Relaxed surfaces of SnCu2Ni (Pmn21)

Miller indices refer to the conventional cell with roughly a = 4.3 Å, b = 4.6 Å, c = 5.5 Å. A slab's termination, or an adsorbate's site, needn't be the most stable one. Unless it was free, the lattice is the bulk crystal's, which may come from another functional.

A (010) slab (8 Cu, 4 Ni and 4 Sn atoms), relaxed in RPBE:
16
Lattice="4.3693 0 0 0 5.5413 0 0 0 22.1857" pbc="T T F"
Sn 0 0.064 7.123
Cu 0 2.809 7.448
Cu 2.185 4.165 7.902
Ni 2.185 1.395 7.97
Cu 0 1.337 9.526
Ni 0 4.188 9.581
Cu 2.185 0.001 10.157
Sn 2.185 2.777 10.249
Sn 0 0.006 11.937
Cu 0 2.772 12.028
Ni 2.185 1.417 12.604
Cu 2.185 4.108 12.66
Ni 0 4.166 14.216
Cu 0 1.394 14.284
Cu 2.185 0.038 14.738
Sn 2.185 2.834 15.062

A (010) slab with H added as an adsorbate (16 Cu, 1 H, 8 Ni and 8 Sn atoms), relaxed in RPBE with the first 16 atoms held:
33
Lattice="4.3693 5.5413 0 -4.3693 5.5413 0 0 0 22.1857" pbc="T T F"
Sn 0 0.064 5.873
Sn 0 5.605 5.873
Cu 0 2.809 6.198
Cu 0 8.35 6.198
Cu -2.185 4.165 6.652
Cu 2.185 4.165 6.652
Ni -2.185 6.936 6.72
Ni 2.185 6.936 6.72
Cu 0 1.337 8.276
Ni 0 4.188 8.331
Cu 0 6.878 8.276
Ni 0 9.729 8.331
Cu -2.185 5.542 8.907
Cu 2.185 5.542 8.907
Sn -2.185 2.777 8.999
Sn 2.185 2.777 8.999
Sn -4.366 5.544 10.69
Sn -0.001 5.547 10.679
Cu 0.004 2.787 10.838
Cu 0.003 8.297 10.813
Ni 2.196 6.948 11.32
Ni -2.188 6.951 11.334
Cu -2.183 4.113 11.4
Cu 2.185 4.122 11.396
Ni -0.025 4.2 13.037
Ni -0.035 9.702 12.985
Cu -0.05 1.359 13.061
Cu -0.022 6.916 13.077
Cu -2.249 5.571 13.486
Cu 2.15 5.563 13.528
Sn -2.208 2.837 13.78
Sn 2.159 2.802 13.768
H 0.376 5.46 14.008

A (010) slab with H added as an adsorbate (16 Cu, 1 H, 8 Ni and 8 Sn atoms), relaxed in RPBE with the first 16 atoms held:
33
Lattice="4.3693 5.5413 0 -4.3693 5.5413 0 0 0 22.1857" pbc="T T F"
Sn 0 0.064 5.873
Sn 0 5.605 5.873
Cu 0 2.809 6.198
Cu 0 8.35 6.198
Cu -2.185 4.165 6.652
Cu 2.185 4.165 6.652
Ni -2.185 6.936 6.72
Ni 2.185 6.936 6.72
Cu 0 1.337 8.276
Ni 0 4.188 8.331
Cu 0 6.878 8.276
Ni 0 9.729 8.331
Cu -2.185 5.542 8.907
Cu 2.185 5.542 8.907
Sn -2.185 2.777 8.999
Sn 2.185 2.777 8.999
Sn 0 0.007 10.679
Sn 0 5.543 10.688
Cu 0 2.758 10.811
Cu 0 8.326 10.836
Ni -2.176 6.949 11.329
Ni 2.176 6.949 11.329
Cu -2.184 4.119 11.399
Cu 2.184 4.119 11.399
Ni 0 4.168 12.989
Ni 0 9.728 13.028
Cu 0 1.394 13.067
Cu 0 6.889 13.064
Cu -2.195 5.568 13.51
Cu 2.195 5.568 13.51
Sn -2.188 2.82 13.773
Sn 2.188 2.82 13.773
H 0 11.012 14.014
